Relaxed crystal structures

Mg3ZnSe4 (Pmn21), relaxed in HSE06:
{"group": "Pmn2_1", "cell": {"a": 8.355, "b": 7.234, "c": 6.771}, "sites": [["Zn", "2a", 0, 0.8318, 0], ["Mg", "2a", 0, 0.1623, 0.4978], ["Mg", "4b", 0.2489, 0.3319, -0.0012], ["Se", "2a", 0, 0.8296, 0.3658], ["Se", "2a", 0, 0.1554, 0.8793], ["Se", "4b", 0.2563, 0.3295, 0.3801]]}

AgMg2GaS4 (Pmn21), relaxed in HSE06:
{"group": "Pmn2_1", "cell": {"a": 8.101, "b": 6.786, "c": 6.494}, "sites": [["Ga", "2a", 0, 0.822, 0], ["Ag", "2a", 0, 0.1625, 0.5013], ["Mg", "4b", 0.2481, 0.3262, 0.0003], ["S", "2a", 0, 0.8085, 0.3517], ["S", "2a", 0, 0.144, 0.8975], ["S", "4b", 0.2694, 0.332, 0.378]]}

Mg2CdTeSe2 (Cmc21), relaxed in HSE06:
{"group": "Cmc2_1", "cell": {"a": 13.142, "b": 7.544, "c": 7.097}, "sites": [["Mg", "8b", 0.1776, 0.1562, 0], ["Cd", "4a", 0, 0.3166, 0.4755], ["Te", "4a", 0, 0.3212, 0.8739], ["Se", "8b", 0.1732, 0.1611, 0.3647]]}
